Relaxed structures: Im-3m V(110) on F-43m NbRuSb(110)

4 cells of V(110) on 1 of NbRuSb(110), with [1-10] along [1-10]; the film is strained by +3.2% and +3.2% in the plane and −5.2% along its normal. The learned potential PET-MAD placed the film on the substrate, for up to three pairs of terminations. DFT then relaxed up to 6 Å on each side of the interface, with the rest of the substrate held and the rest of the film rigid, and the same atoms of each slab alone.

The interface (11 Nb, 11 Ru, 11 Sb and 24 V atoms), relaxed in r2SCAN+rVV10:
57
Lattice="4.3486 0 0 0 6.1499 0 0 0 48" pbc="T T F"
Sb 4.347 3.187 7.043
Nb 0 0.055 7.331
Ru 2.178 1.536 7.353
Nb 2.175 3.064 9.3
Ru 0 4.665 9.359
Sb 2.175 6.14 9.425
Sb 0 3.084 11.517
Nb 0 0.014 11.561
Ru 2.173 1.543 11.561
Sb 2.174 0 13.708
Nb 2.174 3.075 13.708
Ru 0 4.612 13.708
Nb 0 0 15.883
Ru 2.174 1.538 15.883
Sb 0 3.075 15.883
Sb 2.174 0 18.057
Nb 2.174 3.075 18.057
Ru 0 4.612 18.057
Nb 0 0 20.231
Ru 2.174 1.538 20.231
Sb 0 3.075 20.231
Sb 2.174 0 22.406
Nb 2.174 3.075 22.406
Ru 0 4.612 22.406
Ru 2.175 1.537 24.59
Sb 0.001 3.056 24.557
Nb 0.001 6.139 24.581
Nb 2.176 3.068 26.743
Ru 0.002 4.599 26.694
Sb 2.176 0.016 26.776
Nb 0.002 0.018 28.904
Sb 0.002 3.181 28.916
Ru 2.177 1.523 29.038
V 2.177 3.189 31.001
V 2.177 0.033 31.096
V 0.003 1.589 31.145
V 0.003 4.729 31.192
V 0.003 0.118 33.123
V 2.177 1.66 33.067
V 0.003 3.149 33.072
V 2.177 4.691 33.091
V 2.177 0.114 35.074
V 0.003 1.64 35.073
V 2.177 3.165 35.078
V 0.003 4.71 35.053
V 0.004 0.09 37.048
V 2.178 1.628 37.048
V 0.004 3.166 37.048
V 2.178 4.703 37.048
V 2.181 0.084 39.099
V 0.006 1.622 39.099
V 2.181 3.159 39.099
V 0.006 4.697 39.099
V 0.011 0.08 40.957
V 2.185 1.617 40.957
V 0.011 3.155 40.957
V 2.185 4.692 40.957

The slab of F-43m NbRuSb(110) alone (11 Nb, 11 Ru and 11 Sb atoms), relaxed in r2SCAN+rVV10:
33
Lattice="4.3486 0 0 0 6.1499 0 0 0 35.84" pbc="T T F"
Sb 4.347 3.187 6.904
Nb 0 0.055 7.191
Ru 2.178 1.536 7.214
Nb 2.175 3.064 9.16
Ru 0 4.665 9.219
Sb 2.175 6.14 9.285
Nb 0 0.014 11.422
Ru 2.173 1.543 11.422
Sb 0 3.084 11.378
Sb 2.174 0 13.569
Nb 2.174 3.075 13.569
Ru 0 4.612 13.569
Nb 0 0 15.743
Ru 2.174 1.538 15.743
Sb 0 3.075 15.743
Sb 2.174 0 17.918
Nb 2.174 3.075 17.918
Ru 0 4.612 17.918
Nb 0 0 20.092
Ru 2.174 1.538 20.092
Sb 0 3.075 20.092
Sb 2.174 0 22.266
Nb 2.174 3.075 22.266
Ru 0 4.612 22.266
Nb 0 0.006 24.419
Ru 2.174 1.536 24.425
Sb 0 3.081 24.458
Ru 0 4.65 26.631
Sb 2.174 6.121 26.553
Nb 2.174 3.032 26.684
Nb 0 0.041 28.628
Ru 2.174 1.529 28.628
Sb 0 3.247 28.984

The strained slab of Im-3m V(110) alone (24 V atoms), relaxed in r2SCAN+rVV10:
24
Lattice="4.3486 0 0 0 6.1499 0 0 0 23.04" pbc="T T F"
V 2.181 0.067 6.696
V 0.006 1.604 6.696
V 2.181 3.142 6.696
V 0.006 4.679 6.696
V 0.007 0.069 8.554
V 2.181 1.607 8.554
V 0.007 3.144 8.554
V 2.181 4.681 8.554
V 2.18 0.071 10.567
V 0.006 1.608 10.567
V 2.18 3.146 10.567
V 0.006 4.684 10.567
V 0.006 0.07 12.509
V 2.18 1.607 12.509
V 0.006 3.145 12.509
V 2.18 4.682 12.509
V 2.183 0.064 14.561
V 0.009 1.601 14.561
V 2.183 3.138 14.561
V 0.009 4.676 14.561
V 0.013 0.059 16.419
V 2.188 1.597 16.419
V 0.013 3.134 16.419
V 2.188 4.671 16.419
